Relaxed structures from a DFT study of the Al adatom on Al/Sc-terminated L12 Al3Sc(100)

They can include metastable forms and reference structures, such as a clean host or a free molecule. Learned potentials proposed many of the starting structures, and made any amorphous part.

The clean face (7 Al and 3 Sc atoms), relaxed in r2SCAN with the first 4 atoms held:
10
Lattice="4.0866 0 0 0 4.0866 0 0 0 23" pbc="T T F"
Sc 0 0 6.5
Al 2.043 2.043 6.5
Al 2.043 0 8.543
Al 0 2.043 8.543
Sc 0 0 10.616
Al 2.043 2.043 10.618
Al 2.043 0 12.697
Al 0 2.043 12.697
Al 2.043 2.043 14.633
Sc 0 0 14.762

A slab (56 Al and 24 Sc atoms), relaxed in r2SCAN with the first 32 atoms held:
80
Lattice="8.1733 -8.1733 0 8.1733 8.1733 0 0 0 23" pbc="T T F"
Al 6.13 -6.13 6.5
Sc 4.087 -4.087 6.5
Sc 8.173 -4.087 6.5
Al 2.043 -2.043 6.5
Al 6.13 -2.043 6.5
Al 10.217 -2.043 6.5
Sc 0 0 6.5
Sc 4.087 0 6.5
Sc 8.173 0 6.5
Sc 12.26 0 6.5
Al 2.043 2.043 6.5
Al 6.13 2.043 6.5
Al 10.217 2.043 6.5
Sc 4.087 4.087 6.5
Sc 8.173 4.087 6.5
Al 6.13 6.13 6.5
Al 8.173 -6.13 8.543
Al 6.13 -4.087 8.543
Al 10.217 -4.087 8.543
Al 4.087 -2.043 8.543
Al 8.173 -2.043 8.543
Al 12.26 -2.043 8.543
Al 2.043 0 8.543
Al 6.13 0 8.543
Al 10.217 0 8.543
Al 14.303 0 8.543
Al 4.087 2.043 8.543
Al 8.173 2.043 8.543
Al 12.26 2.043 8.543
Al 6.13 4.087 8.543
Al 10.217 4.087 8.543
Al 8.173 6.13 8.543
Al 6.13 -6.13 10.618
Sc 4.087 -4.087 10.617
Sc 8.173 -4.087 10.617
Al 2.043 -2.043 10.618
Al 6.13 -2.043 10.618
Al 10.217 -2.043 10.618
Sc 0 0 10.617
Sc 4.087 0 10.617
Sc 8.173 0 10.617
Sc 12.26 0 10.617
Al 2.043 2.043 10.618
Al 6.13 2.043 10.618
Al 10.217 2.043 10.618
Sc 4.087 4.087 10.617
Sc 8.173 4.087 10.617
Al 6.13 6.13 10.618
Al 8.173 -6.13 12.699
Al 6.13 -4.087 12.699
Al 10.217 -4.087 12.699
Al 4.087 -2.043 12.699
Al 8.173 -2.043 12.699
Al 12.26 -2.043 12.699
Al 2.043 0 12.699
Al 6.13 0 12.699
Al 10.217 0 12.699
Al 14.303 0 12.699
Al 4.087 2.043 12.699
Al 8.173 2.043 12.699
Al 12.26 2.043 12.699
Al 6.13 4.087 12.699
Al 10.217 4.087 12.699
Al 8.173 6.13 12.699
Al 6.13 -6.13 14.638
Al 2.043 -2.043 14.638
Al 6.13 -2.043 14.638
Al 10.217 -2.043 14.638
Al 2.043 2.043 14.638
Al 6.13 2.043 14.638
Al 10.217 2.043 14.638
Al 6.13 6.13 14.638
Sc 4.087 -4.087 14.767
Sc 8.173 -4.087 14.767
Sc 0 0 14.767
Sc 4.087 0 14.767
Sc 8.173 0 14.767
Sc 12.26 0 14.767
Sc 4.087 4.087 14.767
Sc 8.173 4.087 14.767

A slab (57 Al and 24 Sc atoms), relaxed in r2SCAN with the first 32 atoms held:
81
Lattice="8.1733 -8.1733 0 8.1733 8.1733 0 0 0 23" pbc="T T F"
Al 6.13 -6.13 6.5
Sc 4.087 -4.087 6.5
Sc 8.173 -4.087 6.5
Al 2.043 -2.043 6.5
Al 6.13 -2.043 6.5
Al 10.217 -2.043 6.5
Sc 0 0 6.5
Sc 4.087 0 6.5
Sc 8.173 0 6.5
Sc 12.26 0 6.5
Al 2.043 2.043 6.5
Al 6.13 2.043 6.5
Al 10.217 2.043 6.5
Sc 4.087 4.087 6.5
Sc 8.173 4.087 6.5
Al 6.13 6.13 6.5
Al 8.173 -6.13 8.543
Al 6.13 -4.087 8.543
Al 10.217 -4.087 8.543
Al 4.087 -2.043 8.543
Al 8.173 -2.043 8.543
Al 12.26 -2.043 8.543
Al 2.043 0 8.543
Al 6.13 0 8.543
Al 10.217 0 8.543
Al 14.303 0 8.543
Al 4.087 2.043 8.543
Al 8.173 2.043 8.543
Al 12.26 2.043 8.543
Al 6.13 4.087 8.543
Al 10.217 4.087 8.543
Al 8.173 6.13 8.543
Sc 4.083 -4.08 10.613
Sc 8.177 -4.093 10.613
Al 2.043 -2.039 10.617
Al 6.132 -2.042 10.617
Al 10.217 -2.049 10.617
Al 14.301 -2.042 10.617
Sc 0.001 0 10.628
Sc 4.085 0 10.628
Sc 8.181 0 10.611
Sc 12.252 0 10.611
Al 2.043 2.039 10.618
Al 6.132 2.042 10.617
Al 10.217 2.049 10.617
Al 14.301 2.042 10.617
Sc 4.083 4.08 10.613
Sc 8.177 4.093 10.613
Al 8.168 -6.134 12.706
Al 6.13 -4.087 12.692
Al 10.217 -4.105 12.701
Al 8.189 -2.054 12.692
Al 12.244 -2.054 12.692
Al 4.093 -2.04 12.706
Al 2.043 0 12.729
Al 6.159 0 12.685
Al 10.216 0 12.696
Al 14.274 0 12.685
Al 4.092 2.039 12.706
Al 8.189 2.054 12.692
Al 12.244 2.054 12.692
Al 6.13 4.087 12.692
Al 10.216 4.105 12.701
Al 8.167 6.134 12.706
Al 6.181 -2.072 14.615
Al 10.216 -2.058 14.636
Al 14.253 -2.072 14.615
Al 6.18 2.072 14.615
Al 10.216 2.059 14.636
Al 14.253 2.072 14.615
Al 2.043 -2.007 14.708
Al 2.043 2.007 14.708
Sc 4.073 -4.058 14.777
Sc 8.187 -4.115 14.777
Sc 4.212 0 14.785
Sc 8.184 0 14.763
Sc 12.25 0 14.763
Sc 16.222 0 14.785
Sc 4.073 4.058 14.777
Sc 8.187 4.116 14.777
Al 2.043 0.001 16.583

A slab (57 Al and 24 Sc atoms), relaxed in r2SCAN with the first 32 atoms held:
81
Lattice="8.1733 -8.1733 0 8.1733 8.1733 0 0 0 23" pbc="T T F"
Al 6.13 -6.13 6.5
Sc 4.087 -4.087 6.5
Sc 8.173 -4.087 6.5
Al 2.043 -2.043 6.5
Al 6.13 -2.043 6.5
Al 10.217 -2.043 6.5
Sc 0 0 6.5
Sc 4.087 0 6.5
Sc 8.173 0 6.5
Sc 12.26 0 6.5
Al 2.043 2.043 6.5
Al 6.13 2.043 6.5
Al 10.217 2.043 6.5
Sc 4.087 4.087 6.5
Sc 8.173 4.087 6.5
Al 6.13 6.13 6.5
Al 8.173 -6.13 8.543
Al 6.13 -4.087 8.543
Al 10.217 -4.087 8.543
Al 4.087 -2.043 8.543
Al 8.173 -2.043 8.543
Al 12.26 -2.043 8.543
Al 2.043 0 8.543
Al 6.13 0 8.543
Al 10.217 0 8.543
Al 14.303 0 8.543
Al 4.087 2.043 8.543
Al 8.173 2.043 8.543
Al 12.26 2.043 8.543
Al 6.13 4.087 8.543
Al 10.217 4.087 8.543
Al 8.173 6.13 8.543
Sc 8.173 -8.171 10.628
Al 6.134 -6.13 10.617
Al 10.213 -6.13 10.617
Sc 4.093 -4.09 10.613
Sc 8.173 -4.088 10.628
Sc 12.254 -4.09 10.613
Al 6.131 -2.041 10.617
Al 10.215 -2.041 10.617
Sc 4.081 0.003 10.613
Sc 8.173 0.008 10.611
Sc 12.266 0.003 10.613
Al 6.124 2.043 10.617
Al 10.223 2.043 10.617
Sc 8.173 4.079 10.611
Al 6.131 6.128 10.617
Al 10.215 6.128 10.617
Al 8.173 -6.13 12.73
Al 6.134 -4.081 12.706
Al 10.213 -4.081 12.705
Al 4.087 -2.043 12.691
Al 8.173 -2.015 12.684
Al 12.26 -2.043 12.691
Al 2.04 -0.006 12.705
Al 6.119 0.016 12.692
Al 10.227 0.016 12.692
Al 14.307 -0.005 12.706
Al 4.069 2.043 12.701
Al 8.173 2.043 12.695
Al 12.278 2.043 12.701
Al 6.119 4.071 12.692
Al 10.227 4.071 12.692
Al 8.173 6.102 12.684
Al 6.101 -1.993 14.614
Al 10.245 -1.993 14.614
Al 6.115 2.043 14.635
Al 10.231 2.043 14.635
Al 6.101 6.08 14.614
Al 10.245 6.08 14.614
Al 6.166 -6.13 14.71
Al 10.181 -6.13 14.706
Sc 4.115 -4.1 14.777
Sc 12.231 -4.1 14.777
Sc 8.174 -3.962 14.785
Sc 4.058 0.014 14.777
Sc 8.173 0.01 14.762
Sc 12.288 0.014 14.777
Sc 8.173 4.077 14.762
Sc 8.173 8.049 14.785
Al 8.177 -6.13 16.583
